Relaxed structures from a DFT study of an adlayer of RhCp on Si-terminated MnP-type RhSi(011) (axes b < a < c)

They can include metastable forms and reference structures, such as a clean host or a free molecule. Learned potentials proposed many of the starting structures, and made any amorphous part.

A slab (C10H10Rh50Si48), relaxed in rev-vdW-DF2 with the first 48 atoms held:
118
Lattice="13.2151 0 0 -5.5688 11.9845 0 0 0 27.5" pbc="T T F"
Si 12.645 1.027 6
Si 5.431 1.414 6
Si 7.949 4.023 6
Si 0.735 4.41 6
Si 3.253 7.019 6
Si 9.255 7.406 6
Si -1.443 10.016 6
Si 4.559 10.403 6
Rh 10.353 0.718 6.726
Rh 1.421 2.201 6.726
Rh 5.657 3.714 6.726
Rh 9.94 5.197 6.726
Rh 0.961 6.71 6.726
Rh 5.244 8.194 6.726
Rh -3.735 9.707 6.726
Rh 0.548 11.19 6.726
Rh 3.475 0.243 6.992
Rh 7.711 1.756 6.992
Rh -1.221 3.239 6.992
Rh 3.015 4.752 6.992
Rh 7.298 6.235 6.992
Rh -1.681 7.748 6.992
Rh 2.602 9.231 6.992
Rh 6.838 10.744 6.992
Si 3.701 2.543 7.718
Si 9.702 2.93 7.718
Si -0.995 5.539 7.718
Si 5.006 5.926 7.718
Si 7.524 8.535 7.718
Si 0.31 8.922 7.718
Si 2.828 11.531 7.718
Si -4.386 11.918 7.718
Si 0.161 2.173 8.795
Si 6.162 2.559 8.795
Si 8.68 5.169 8.795
Si 1.466 5.556 8.795
Si 3.984 8.165 8.795
Si -3.23 8.552 8.795
Si -0.712 11.161 8.795
Si 5.289 11.548 8.795
Rh 6.848 0.35 9.521
Rh 11.084 1.863 9.521
Rh 2.152 3.346 9.521
Rh 6.388 4.859 9.521
Rh -2.544 6.343 9.521
Rh 1.692 7.856 9.521
Rh 5.975 9.339 9.521
Rh -3.004 10.852 9.521
Rh 4.225 1.391 9.742
Rh 8.442 2.93 9.715
Rh -0.47 4.386 9.74
Rh 3.742 5.919 9.735
Rh 8.048 7.384 9.742
Rh -0.95 8.922 9.714
Rh 3.353 10.379 9.74
Rh 7.565 11.912 9.735
Si 9.141 0.718 10.432
Si -0.25 6.709 10.433
Si 1.929 1.075 10.476
Si 4.423 3.704 10.469
Si 10.462 4.059 10.504
Si 5.753 7.067 10.476
Si 8.246 9.696 10.47
Si 1.07 10.051 10.503
Si 7.001 3.771 11.633
Si -2.392 9.763 11.632
Si 5.622 0.411 11.686
Si 11.637 0.777 11.69
Si 0.868 3.414 11.657
Si 9.445 6.403 11.685
Si 2.245 6.768 11.69
Si 4.692 9.405 11.656
Rh 7.682 1.55 12.126
Rh -1.711 7.543 12.123
Rh 2.986 4.551 12.238
Rh 6.81 10.543 12.238
Rh 3.305 0.143 12.264
Rh -1.435 3.11 12.297
Rh 7.128 6.136 12.264
Rh 2.388 9.101 12.294
Rh 0.247 5.573 12.421
Rh 4.071 11.564 12.418
Rh 0.689 1.131 12.485
Rh 5 2.614 12.479
Rh 9.217 4.136 12.488
Rh 4.512 7.122 12.485
Rh 8.823 8.607 12.48
Rh -0.175 10.127 12.487
Si 2.691 2.32 13.021
Si 5.223 4.915 13.025
Si 6.514 8.312 13.021
Si -4.169 10.908 13.025
Si 9.893 1.895 13.2
Si -2.011 5.29 13.239
Si 0.504 7.888 13.203
Si 1.811 11.28 13.239
Rh 8.434 0.793 14.672
Rh -0.965 6.805 14.671
H 7.648 3.235 16.143
H -3.397 7.585 16.15
H -1.328 9.335 16.154
H 5.968 1.112 16.264
C 7.939 2.202 16.322
C -2.353 7.336 16.32
C -1.255 8.264 16.323
C 7.048 1.077 16.381
C 9.271 1.725 16.546
H 10.173 2.33 16.573
C -1.827 6.032 16.594
C -0.056 7.526 16.592
C 2.268 11.891 16.634
C 9.211 0.305 16.719
H 10.808 5.116 16.678
C -0.406 6.146 16.742
H 0.948 7.938 16.668
H 1.892 10.877 16.75
H 0.282 5.33 16.945
H 4.488 11.631 16.897

A slab (C15H15Rh51Si48), relaxed in rev-vdW-DF2 with the first 48 atoms held:
129
Lattice="13.2151 0 0 -5.5688 11.9845 0 0 0 27.5" pbc="T T F"
Si 12.645 1.027 6
Si 5.431 1.414 6
Si 7.949 4.023 6
Si 0.735 4.41 6
Si 3.253 7.019 6
Si 9.255 7.406 6
Si -1.443 10.016 6
Si 4.559 10.403 6
Rh 10.353 0.718 6.726
Rh 1.421 2.201 6.726
Rh 5.657 3.714 6.726
Rh 9.94 5.197 6.726
Rh 0.961 6.71 6.726
Rh 5.244 8.194 6.726
Rh -3.735 9.707 6.726
Rh 0.548 11.19 6.726
Rh 3.475 0.243 6.992
Rh 7.711 1.756 6.992
Rh -1.221 3.239 6.992
Rh 3.015 4.752 6.992
Rh 7.298 6.235 6.992
Rh -1.681 7.748 6.992
Rh 2.602 9.231 6.992
Rh 6.838 10.744 6.992
Si 3.701 2.543 7.718
Si 9.702 2.93 7.718
Si -0.995 5.539 7.718
Si 5.006 5.926 7.718
Si 7.524 8.535 7.718
Si 0.31 8.922 7.718
Si 2.828 11.531 7.718
Si -4.386 11.918 7.718
Si 0.161 2.173 8.795
Si 6.162 2.559 8.795
Si 8.68 5.169 8.795
Si 1.466 5.556 8.795
Si 3.984 8.165 8.795
Si -3.23 8.552 8.795
Si -0.712 11.161 8.795
Si 5.289 11.548 8.795
Rh 6.848 0.35 9.521
Rh 11.084 1.863 9.521
Rh 2.152 3.346 9.521
Rh 6.388 4.859 9.521
Rh -2.544 6.343 9.521
Rh 1.692 7.856 9.521
Rh 5.975 9.339 9.521
Rh -3.004 10.852 9.521
Rh 4.221 1.386 9.746
Rh 8.441 2.93 9.715
Rh -0.47 4.383 9.745
Rh 3.748 5.927 9.745
Rh 8.055 7.383 9.744
Rh -0.952 8.926 9.715
Rh 3.353 10.376 9.746
Rh 7.56 11.916 9.709
Si 9.14 0.713 10.431
Si -0.251 6.709 10.43
Si 8.268 9.704 10.429
Si 1.931 1.059 10.475
Si 4.421 3.702 10.469
Si 10.463 4.054 10.503
Si 5.763 7.069 10.499
Si 1.068 10.05 10.503
Si 6.989 3.766 11.636
Si 5.595 0.398 11.685
Si 11.624 0.766 11.658
Si 0.863 3.403 11.665
Si 9.426 6.385 11.68
Si 2.244 6.761 11.696
Si 4.708 9.382 11.677
Si -2.452 9.756 11.659
Rh 7.663 1.54 12.105
Rh -1.723 7.536 12.105
Rh 6.79 10.532 12.095
Rh 2.979 4.538 12.236
Rh 3.276 0.115 12.276
Rh 11.775 3.095 12.299
Rh 7.105 6.114 12.275
Rh 2.386 9.099 12.298
Rh 0.241 5.567 12.421
Rh 8.766 8.567 12.419
Rh 4.055 11.561 12.43
Rh 0.67 1.105 12.454
Rh 4.986 2.603 12.48
Rh 9.213 4.12 12.483
Rh 4.511 7.125 12.495
Rh -0.196 10.115 12.477
Si 2.673 2.289 13.031
Si 5.214 4.903 13.043
Si 9.884 1.875 13.206
Si -2.018 5.28 13.232
Si 0.495 7.881 13.196
Si 6.506 8.293 13.21
Si -4.201 10.869 13.197
Si 1.796 11.27 13.24
Rh 7.473 9.845 14.648
Rh 8.334 0.872 14.66
Rh -1.011 6.82 14.652
H 11.65 0.223 15.668
H 5.812 1.931 15.736
H 4.804 9.836 15.845
H 7.993 3.533 15.881
H -2.022 9.294 15.864
H 9.63 7.093 16.019
C 6.519 11.281 16.036
C 6.802 1.63 16.071
C 7.959 2.478 16.147
C 5.839 10.018 16.126
C -2.519 7.129 16.236
C -1.689 8.3 16.156
C 7.183 0.325 16.519
C -0.354 7.92 16.512
C 7.863 11.094 16.492
C 9.052 1.688 16.633
C -1.687 6.029 16.63
H 0.509 8.581 16.554
C 6.774 9.051 16.624
H 0.955 11.448 16.6
H -4.589 11.865 16.556
H 10.063 2.041 16.82
H -2.014 5.005 16.791
C -0.348 6.515 16.786
H 6.565 8.002 16.818
C 8.026 9.715 16.84
C 8.576 0.356 16.851
H 0.517 5.924 17.073
H -4.286 9.258 17.235
H 3.592 11.51 17.237

A slab (C15H15Rh51Si48), relaxed in rev-vdW-DF2 with the first 48 atoms held:
129
Lattice="13.2151 0 0 -5.5688 11.9845 0 0 0 27.5" pbc="T T F"
Si 12.645 1.027 6
Si 5.431 1.414 6
Si 7.949 4.023 6
Si 0.735 4.41 6
Si 3.253 7.019 6
Si 9.255 7.406 6
Si -1.443 10.016 6
Si 4.559 10.403 6
Rh 10.353 0.718 6.726
Rh 1.421 2.201 6.726
Rh 5.657 3.714 6.726
Rh 9.94 5.197 6.726
Rh 0.961 6.71 6.726
Rh 5.244 8.194 6.726
Rh -3.735 9.707 6.726
Rh 0.548 11.19 6.726
Rh 3.475 0.243 6.992
Rh 7.711 1.756 6.992
Rh -1.221 3.239 6.992
Rh 3.015 4.752 6.992
Rh 7.298 6.235 6.992
Rh -1.681 7.748 6.992
Rh 2.602 9.231 6.992
Rh 6.838 10.744 6.992
Si 3.701 2.543 7.718
Si 9.702 2.93 7.718
Si -0.995 5.539 7.718
Si 5.006 5.926 7.718
Si 7.524 8.535 7.718
Si 0.31 8.922 7.718
Si 2.828 11.531 7.718
Si -4.386 11.918 7.718
Si 0.161 2.173 8.795
Si 6.162 2.559 8.795
Si 8.68 5.169 8.795
Si 1.466 5.556 8.795
Si 3.984 8.165 8.795
Si -3.23 8.552 8.795
Si -0.712 11.161 8.795
Si 5.289 11.548 8.795
Rh 6.848 0.35 9.521
Rh 11.084 1.863 9.521
Rh 2.152 3.346 9.521
Rh 6.388 4.859 9.521
Rh -2.544 6.343 9.521
Rh 1.692 7.856 9.521
Rh 5.975 9.339 9.521
Rh -3.004 10.852 9.521
Rh 4.221 1.386 9.747
Rh 8.441 2.93 9.715
Rh -0.47 4.383 9.745
Rh 3.748 5.927 9.745
Rh 8.055 7.383 9.744
Rh -0.952 8.926 9.715
Rh 3.353 10.376 9.746
Rh 7.56 11.917 9.709
Si 9.14 0.713 10.431
Si -0.251 6.709 10.43
Si 8.267 9.705 10.429
Si 1.931 1.059 10.476
Si 4.421 3.702 10.469
Si 10.463 4.054 10.504
Si 5.763 7.07 10.499
Si 1.067 10.05 10.502
Si 6.989 3.766 11.636
Si 5.594 0.398 11.684
Si 11.623 0.767 11.659
Si 0.862 3.404 11.665
Si 9.426 6.384 11.68
Si 2.243 6.76 11.695
Si 4.708 9.382 11.677
Si -2.453 9.756 11.658
Rh 7.662 1.541 12.105
Rh -1.724 7.536 12.103
Rh 6.79 10.533 12.097
Rh 2.978 4.537 12.236
Rh 3.275 0.115 12.277
Rh 11.775 3.096 12.301
Rh 7.105 6.114 12.275
Rh 2.386 9.098 12.297
Rh 0.24 5.568 12.422
Rh 8.765 8.566 12.417
Rh 4.055 11.561 12.43
Rh 0.67 1.105 12.454
Rh 4.986 2.603 12.48
Rh 9.212 4.12 12.484
Rh 4.51 7.125 12.495
Rh -0.197 10.115 12.476
Si 2.673 2.289 13.031
Si 5.214 4.903 13.044
Si 9.883 1.876 13.209
Si -2.018 5.281 13.234
Si 0.495 7.88 13.194
Si 6.506 8.294 13.21
Si -4.201 10.869 13.197
Si 1.795 11.27 13.236
Rh 8.334 0.867 14.66
Rh -1.019 6.831 14.65
Rh 7.481 9.839 14.651
H 11.392 0.041 15.661
H 5.832 1.977 15.738
H -1.97 9.344 15.821
H 8.056 3.511 15.939
H 9.614 7.193 15.976
H 4.871 9.519 15.973
C 6.392 11.178 16.039
C 6.81 1.64 16.074
C -1.672 8.344 16.13
C 7.99 2.452 16.179
C -2.538 7.199 16.209
C 5.886 9.844 16.195
H 0.778 0.063 16.45
C 7.766 11.181 16.442
C 7.148 0.314 16.496
C -0.354 7.928 16.509
C -1.745 6.078 16.628
H 0.528 8.562 16.557
H 0.894 11.456 16.551
C 9.056 1.619 16.654
C 6.96 9.019 16.669
C 8.539 0.296 16.837
H -2.105 5.066 16.795
C -0.394 6.526 16.798
C 8.122 9.846 16.816
H 10.075 1.938 16.857
H 6.898 7.958 16.899
H 0.448 5.913 17.105
H -4.124 9.522 17.184
H 3.527 11.423 17.206

A slab (C15H15Rh51Si48), relaxed in rev-vdW-DF2 with the first 48 atoms held:
129
Lattice="13.2151 0 0 -5.5688 11.9845 0 0 0 27.5" pbc="T T F"
Si 12.645 1.027 6
Si 5.431 1.414 6
Si 7.949 4.023 6
Si 0.735 4.41 6
Si 3.253 7.019 6
Si 9.255 7.406 6
Si -1.443 10.016 6
Si 4.559 10.403 6
Rh 10.353 0.718 6.726
Rh 1.421 2.201 6.726
Rh 5.657 3.714 6.726
Rh 9.94 5.197 6.726
Rh 0.961 6.71 6.726
Rh 5.244 8.194 6.726
Rh -3.735 9.707 6.726
Rh 0.548 11.19 6.726
Rh 3.475 0.243 6.992
Rh 7.711 1.756 6.992
Rh -1.221 3.239 6.992
Rh 3.015 4.752 6.992
Rh 7.298 6.235 6.992
Rh -1.681 7.748 6.992
Rh 2.602 9.231 6.992
Rh 6.838 10.744 6.992
Si 3.701 2.543 7.718
Si 9.702 2.93 7.718
Si -0.995 5.539 7.718
Si 5.006 5.926 7.718
Si 7.524 8.535 7.718
Si 0.31 8.922 7.718
Si 2.828 11.531 7.718
Si -4.386 11.918 7.718
Si 0.161 2.173 8.795
Si 6.162 2.559 8.795
Si 8.68 5.169 8.795
Si 1.466 5.556 8.795
Si 3.984 8.165 8.795
Si -3.23 8.552 8.795
Si -0.712 11.161 8.795
Si 5.289 11.548 8.795
Rh 6.848 0.35 9.521
Rh 11.084 1.863 9.521
Rh 2.152 3.346 9.521
Rh 6.388 4.859 9.521
Rh -2.544 6.343 9.521
Rh 1.692 7.856 9.521
Rh 5.975 9.339 9.521
Rh -3.004 10.852 9.521
Rh 4.221 1.386 9.746
Rh 8.441 2.93 9.715
Rh -0.47 4.383 9.746
Rh 3.748 5.927 9.746
Rh 8.054 7.382 9.745
Rh -0.953 8.925 9.715
Rh 3.353 10.376 9.746
Rh 7.56 11.917 9.709
Si 9.14 0.713 10.431
Si -0.25 6.709 10.431
Si 8.267 9.705 10.428
Si 1.931 1.06 10.474
Si 4.422 3.703 10.469
Si 10.463 4.054 10.503
Si 5.763 7.07 10.501
Si 1.067 10.05 10.502
Si 6.988 3.768 11.636
Si 5.594 0.398 11.684
Si 11.622 0.767 11.66
Si 0.862 3.404 11.665
Si 9.424 6.386 11.679
Si 2.243 6.761 11.697
Si 4.708 9.382 11.678
Si -2.452 9.755 11.656
Rh 7.661 1.541 12.104
Rh -1.724 7.535 12.104
Rh 6.789 10.532 12.096
Rh 2.978 4.538 12.235
Rh 3.276 0.115 12.275
Rh 11.774 3.094 12.3
Rh 7.104 6.116 12.279
Rh 2.385 9.098 12.296
Rh 0.24 5.568 12.423
Rh 8.764 8.566 12.417
Rh 4.054 11.561 12.431
Rh 0.669 1.105 12.452
Rh 4.986 2.603 12.479
Rh 9.211 4.12 12.484
Rh 4.51 7.126 12.497
Rh -0.198 10.113 12.476
Si 2.672 2.289 13.03
Si 5.213 4.903 13.044
Si 9.879 1.876 13.211
Si -2.019 5.281 13.226
Si 0.495 7.881 13.202
Si 6.506 8.297 13.22
Si -4.197 10.869 13.189
Si 1.793 11.267 13.234
Rh 7.49 9.853 14.65
Rh 8.325 0.865 14.659
Rh -1.018 6.826 14.652
H 5.692 11.942 15.622
H 5.742 1.755 15.746
H 7.818 3.491 15.894
H 9.638 7.508 15.881
H -1.633 9.388 15.946
C 6.341 11.163 16.018
C 6.75 1.516 16.078
H 4.961 9.387 16.105
C 7.852 2.435 16.155
C -2.541 7.337 16.167
C -1.507 8.336 16.197
H 0.662 0.23 16.294
C 5.954 9.803 16.262
C 7.726 11.299 16.358
C 7.215 0.234 16.517
C 8.993 1.714 16.637
H 10.737 5.139 16.643
C -1.953 6.088 16.553
C -0.286 7.696 16.595
H 1.045 11.316 16.592
H 0.68 8.18 16.718
C 7.112 9.092 16.724
C 8.603 0.353 16.848
H 9.982 2.129 16.821
C -0.559 6.306 16.799
C 8.207 10.017 16.78
H 7.147 8.043 17.007
H 0.162 5.55 17.1
H -4.001 9.791 17.118
H 3.67 11.541 17.226

A slab (C15H15Rh51Si48), relaxed in rev-vdW-DF2 with the first 48 atoms held:
129
Lattice="13.2151 0 0 -5.5688 11.9845 0 0 0 27.5" pbc="T T F"
Si 12.645 1.027 6
Si 5.431 1.414 6
Si 7.949 4.023 6
Si 0.735 4.41 6
Si 3.253 7.019 6
Si 9.255 7.406 6
Si -1.443 10.016 6
Si 4.559 10.403 6
Rh 10.353 0.718 6.726
Rh 1.421 2.201 6.726
Rh 5.657 3.714 6.726
Rh 9.94 5.197 6.726
Rh 0.961 6.71 6.726
Rh 5.244 8.194 6.726
Rh -3.735 9.707 6.726
Rh 0.548 11.19 6.726
Rh 3.475 0.243 6.992
Rh 7.711 1.756 6.992
Rh -1.221 3.239 6.992
Rh 3.015 4.752 6.992
Rh 7.298 6.235 6.992
Rh -1.681 7.748 6.992
Rh 2.602 9.231 6.992
Rh 6.838 10.744 6.992
Si 3.701 2.543 7.718
Si 9.702 2.93 7.718
Si -0.995 5.539 7.718
Si 5.006 5.926 7.718
Si 7.524 8.535 7.718
Si 0.31 8.922 7.718
Si 2.828 11.531 7.718
Si -4.386 11.918 7.718
Si 0.161 2.173 8.795
Si 6.162 2.559 8.795
Si 8.68 5.169 8.795
Si 1.466 5.556 8.795
Si 3.984 8.165 8.795
Si -3.23 8.552 8.795
Si -0.712 11.161 8.795
Si 5.289 11.548 8.795
Rh 6.848 0.35 9.521
Rh 11.084 1.863 9.521
Rh 2.152 3.346 9.521
Rh 6.388 4.859 9.521
Rh -2.544 6.343 9.521
Rh 1.692 7.856 9.521
Rh 5.975 9.339 9.521
Rh -3.004 10.852 9.521
Rh 4.221 1.386 9.746
Rh 8.442 2.93 9.715
Rh -0.47 4.383 9.745
Rh 3.748 5.927 9.745
Rh 8.055 7.383 9.744
Rh -0.952 8.926 9.715
Rh 3.353 10.376 9.746
Rh 7.56 11.916 9.709
Si 9.14 0.713 10.431
Si -0.251 6.709 10.43
Si 8.267 9.704 10.429
Si 1.931 1.059 10.475
Si 4.421 3.702 10.469
Si 10.463 4.053 10.504
Si 5.763 7.069 10.499
Si 1.068 10.05 10.503
Si 6.989 3.766 11.636
Si 5.595 0.398 11.684
Si 11.623 0.766 11.659
Si 0.863 3.403 11.665
Si 9.426 6.384 11.68
Si 2.243 6.76 11.695
Si 4.708 9.382 11.677
Si -2.452 9.755 11.659
Rh 7.663 1.54 12.106
Rh -1.723 7.536 12.104
Rh 6.79 10.532 12.096
Rh 2.979 4.537 12.236
Rh 3.275 0.114 12.276
Rh 11.775 3.095 12.3
Rh 7.105 6.114 12.275
Rh 2.386 9.098 12.297
Rh 0.24 5.567 12.421
Rh 8.766 8.566 12.418
Rh 4.055 11.56 12.43
Rh 0.67 1.104 12.453
Rh 4.986 2.603 12.48
Rh 9.212 4.119 12.484
Rh 4.511 7.125 12.495
Rh -0.196 10.114 12.476
Si 2.672 2.289 13.031
Si 5.214 4.903 13.044
Si 9.884 1.875 13.209
Si -2.018 5.279 13.232
Si 0.494 7.88 13.195
Si 6.506 8.293 13.211
Si -4.201 10.869 13.195
Si 1.796 11.27 13.237
Rh 7.48 9.842 14.649
Rh 8.336 0.866 14.661
Rh -1.016 6.823 14.651
H 11.563 0.164 15.659
H 5.861 2.044 15.73
H -2.051 9.295 15.84
H 4.834 9.723 15.905
H 8.129 3.509 15.96
H 9.621 7.081 16.015
C 6.482 11.251 16.035
C 6.826 1.675 16.071
C -1.71 8.306 16.143
C 8.029 2.45 16.19
C -2.528 7.128 16.231
C 5.865 9.96 16.159
C 7.12 0.337 16.484
C -0.371 7.943 16.502
H 0.485 8.612 16.539
C 7.843 11.136 16.466
H 0.841 11.5 16.528
H -4.645 11.943 16.501
C -1.685 6.039 16.634
C 6.856 9.045 16.649
C 9.066 1.581 16.665
C 8.508 0.274 16.835
H -2.003 5.013 16.802
C -0.352 6.54 16.786
C 8.079 9.771 16.83
H 10.093 1.867 16.879
H 6.703 7.99 16.862
H 0.519 5.96 17.081
H -4.205 9.364 17.213
H 3.467 11.382 17.202

A slab (C20H20Rh52Si48), relaxed in rev-vdW-DF2 with the first 48 atoms held:
140
Lattice="13.2151 0 0 -5.5688 11.9845 0 0 0 27.5" pbc="T T F"
Si 12.645 1.027 6
Si 5.431 1.414 6
Si 7.949 4.023 6
Si 0.735 4.41 6
Si 3.253 7.019 6
Si 9.255 7.406 6
Si -1.443 10.016 6
Si 4.559 10.403 6
Rh 10.353 0.718 6.726
Rh 1.421 2.201 6.726
Rh 5.657 3.714 6.726
Rh 9.94 5.197 6.726
Rh 0.961 6.71 6.726
Rh 5.244 8.194 6.726
Rh -3.735 9.707 6.726
Rh 0.548 11.19 6.726
Rh 3.475 0.243 6.992
Rh 7.711 1.756 6.992
Rh -1.221 3.239 6.992
Rh 3.015 4.752 6.992
Rh 7.298 6.235 6.992
Rh -1.681 7.748 6.992
Rh 2.602 9.231 6.992
Rh 6.838 10.744 6.992
Si 3.701 2.543 7.718
Si 9.702 2.93 7.718
Si -0.995 5.539 7.718
Si 5.006 5.926 7.718
Si 7.524 8.535 7.718
Si 0.31 8.922 7.718
Si 2.828 11.531 7.718
Si -4.386 11.918 7.718
Si 0.161 2.173 8.795
Si 6.162 2.559 8.795
Si 8.68 5.169 8.795
Si 1.466 5.556 8.795
Si 3.984 8.165 8.795
Si -3.23 8.552 8.795
Si -0.712 11.161 8.795
Si 5.289 11.548 8.795
Rh 6.848 0.35 9.521
Rh 11.084 1.863 9.521
Rh 2.152 3.346 9.521
Rh 6.388 4.859 9.521
Rh -2.544 6.343 9.521
Rh 1.692 7.856 9.521
Rh 5.975 9.339 9.521
Rh -3.004 10.852 9.521
Rh 8.439 2.934 9.717
Rh 3.743 5.93 9.716
Rh -0.953 8.926 9.717
Rh 7.566 11.922 9.716
Rh 4.227 1.385 9.75
Rh -0.469 4.382 9.751
Rh 8.05 7.378 9.75
Rh 3.353 10.374 9.751
Si 9.137 0.715 10.428
Si 4.442 3.71 10.429
Si -0.254 6.707 10.429
Si 8.265 9.703 10.428
Si 1.942 1.058 10.502
Si 10.461 4.055 10.503
Si 5.765 7.05 10.502
Si 1.069 10.047 10.506
Si 5.579 0.383 11.682
Si 11.63 0.763 11.661
Si 0.881 3.381 11.681
Si 6.934 3.76 11.664
Si 9.402 6.376 11.682
Si 2.238 6.757 11.662
Si 4.703 9.373 11.681
Si -2.458 9.752 11.664
Rh 7.655 1.538 12.097
Rh 2.959 4.533 12.096
Rh -1.736 7.53 12.097
Rh 6.782 10.525 12.096
Rh 3.255 0.098 12.299
Rh -1.439 3.096 12.301
Rh 7.078 6.09 12.299
Rh 2.383 9.089 12.304
Rh 4.928 2.566 12.424
Rh 0.232 5.565 12.424
Rh 8.751 8.558 12.423
Rh 4.054 11.557 12.424
Rh 0.674 1.114 12.473
Rh 9.194 4.111 12.475
Rh 4.497 7.106 12.474
Rh -0.198 10.104 12.477
Si 9.883 1.874 13.193
Si 2.665 2.274 13.221
Si 5.18 4.87 13.201
Si -2.031 5.275 13.233
Si 0.489 7.866 13.199
Si 6.488 8.267 13.221
Si -4.211 10.862 13.201
Si 1.793 11.269 13.239
Rh 8.337 0.864 14.65
Rh 3.63 3.848 14.646
Rh 7.456 9.84 14.647
Rh -1.063 6.852 14.65
H 6.59 3.026 15.569
H -2.707 9.089 15.582
H 0.992 4.569 15.658
H 4.836 10.63 15.653
H 12.389 0.475 15.791
H 2.919 6.459 15.767
C 7.222 2.243 15.984
C 2.005 4.416 16.026
H 9.557 6.605 16.015
C -2.135 8.258 15.99
C 5.842 10.444 16.025
H 5.8 0.506 16.114
C 3.031 5.422 16.081
C 6.899 11.417 16.094
H 9.213 3.254 16.232
C -2.639 6.933 16.211
C 6.804 0.898 16.261
C 8.609 2.354 16.323
H -0.097 9.142 16.335
C -0.757 8.278 16.377
C 2.565 3.193 16.521
C 6.361 9.199 16.51
H 2.038 2.247 16.623
C 4.219 4.812 16.603
H 5.804 8.27 16.6
C 8.065 10.764 16.614
C 7.945 0.173 16.746
C -1.56 6.13 16.712
C 9.059 1.073 16.78
H 5.171 5.309 16.777
C -0.397 6.961 16.81
H -4.184 11.231 16.798
C 3.935 3.433 16.861
C 7.737 9.393 16.857
H -1.619 5.081 16.996
H 10.062 0.832 17.123
H 2.388 11.117 17.063
H 0.577 6.652 17.179
H 4.628 2.706 17.274
H 8.406 8.64 17.265

A slab (C20H20Rh52Si48), relaxed in rev-vdW-DF2 with the first 48 atoms held:
140
Lattice="13.2151 0 0 -5.5688 11.9845 0 0 0 27.5" pbc="T T F"
Si 12.645 1.027 6
Si 5.431 1.414 6
Si 7.949 4.023 6
Si 0.735 4.41 6
Si 3.253 7.019 6
Si 9.255 7.406 6
Si -1.443 10.016 6
Si 4.559 10.403 6
Rh 10.353 0.718 6.726
Rh 1.421 2.201 6.726
Rh 5.657 3.714 6.726
Rh 9.94 5.197 6.726
Rh 0.961 6.71 6.726
Rh 5.244 8.194 6.726
Rh -3.735 9.707 6.726
Rh 0.548 11.19 6.726
Rh 3.475 0.243 6.992
Rh 7.711 1.756 6.992
Rh -1.221 3.239 6.992
Rh 3.015 4.752 6.992
Rh 7.298 6.235 6.992
Rh -1.681 7.748 6.992
Rh 2.602 9.231 6.992
Rh 6.838 10.744 6.992
Si 3.701 2.543 7.718
Si 9.702 2.93 7.718
Si -0.995 5.539 7.718
Si 5.006 5.926 7.718
Si 7.524 8.535 7.718
Si 0.31 8.922 7.718
Si 2.828 11.531 7.718
Si -4.386 11.918 7.718
Si 0.161 2.173 8.795
Si 6.162 2.559 8.795
Si 8.68 5.169 8.795
Si 1.466 5.556 8.795
Si 3.984 8.165 8.795
Si -3.23 8.552 8.795
Si -0.712 11.161 8.795
Si 5.289 11.548 8.795
Rh 6.848 0.35 9.521
Rh 11.084 1.863 9.521
Rh 2.152 3.346 9.521
Rh 6.388 4.859 9.521
Rh -2.544 6.343 9.521
Rh 1.692 7.856 9.521
Rh 5.975 9.339 9.521
Rh -3.004 10.852 9.521
Rh 8.439 2.933 9.716
Rh 3.743 5.93 9.717
Rh -0.953 8.925 9.716
Rh 7.566 11.922 9.717
Rh 4.227 1.386 9.751
Rh -0.469 4.382 9.75
Rh 8.05 7.378 9.751
Rh 3.354 10.374 9.751
Si 9.138 0.714 10.428
Si 4.441 3.711 10.428
Si -0.254 6.707 10.429
Si 8.264 9.703 10.428
Si 1.942 1.059 10.503
Si 10.461 4.054 10.502
Si 5.765 7.051 10.503
Si 1.069 10.047 10.502
Si 5.578 0.383 11.681
Si 11.63 0.762 11.663
Si 0.883 3.379 11.682
Si 6.934 3.759 11.662
Si 9.401 6.376 11.681
Si 2.238 6.756 11.664
Si 4.706 9.372 11.682
Si -2.457 9.751 11.661
Rh 7.655 1.537 12.096
Rh 2.96 4.534 12.097
Rh -1.736 7.529 12.096
Rh 6.783 10.525 12.098
Rh 3.256 0.098 12.3
Rh 11.775 3.093 12.299
Rh 7.079 6.09 12.301
Rh 2.383 9.087 12.3
Rh 4.928 2.567 12.423
Rh 0.232 5.562 12.424
Rh 8.752 8.559 12.423
Rh 4.054 11.554 12.424
Rh 0.675 1.114 12.475
Rh 9.193 4.109 12.473
Rh 4.498 7.107 12.475
Rh -0.198 10.102 12.475
Si 9.877 1.873 13.197
Si 2.665 2.276 13.232
Si 5.183 4.869 13.197
Si -2.031 5.268 13.226
Si 0.485 7.865 13.2
Si 6.489 8.268 13.233
Si -4.208 10.861 13.195
Si 1.792 11.262 13.23
Rh 8.325 0.854 14.648
Rh 3.633 3.851 14.649
Rh -1.069 6.844 14.648
Rh 7.458 9.844 14.65
H 11.559 0.215 15.572
H 2.165 6.202 15.594
H 7.311 3.41 15.65
H 9.476 7.33 15.722
H -2.021 9.415 15.669
H 5.657 1.276 15.757
H 0.998 3.795 15.939
H 4.822 9.796 15.943
C 7.577 2.421 16.019
C 2.654 5.316 15.993
C -1.79 8.413 16.028
C 6.479 11.318 15.981
C 6.698 1.284 16.075
C -2.703 7.303 16.056
C 2.035 4.032 16.169
C 5.86 10.035 16.169
H 0.927 0.039 16.394
C 4.018 5.212 16.418
H 4.747 6.019 16.416
C 7.844 11.216 16.405
C 8.857 2.012 16.517
C -0.529 7.961 16.54
C 7.445 0.179 16.605
H 9.736 2.647 16.611
C -1.997 6.171 16.584
C 3.029 3.133 16.683
H 0.366 8.568 16.656
C 6.854 9.14 16.692
C 4.254 3.861 16.829
H 10.8 5.181 16.75
C 8.08 9.869 16.83
H 1.49 11.164 16.791
C 8.781 0.626 16.865
H 2.878 2.087 16.942
C -0.653 6.574 16.868
H 6.7 8.098 16.962
H 5.188 3.465 17.218
H -4.201 9.475 17.22
H 9.585 0.027 17.283
H 0.127 5.946 17.289
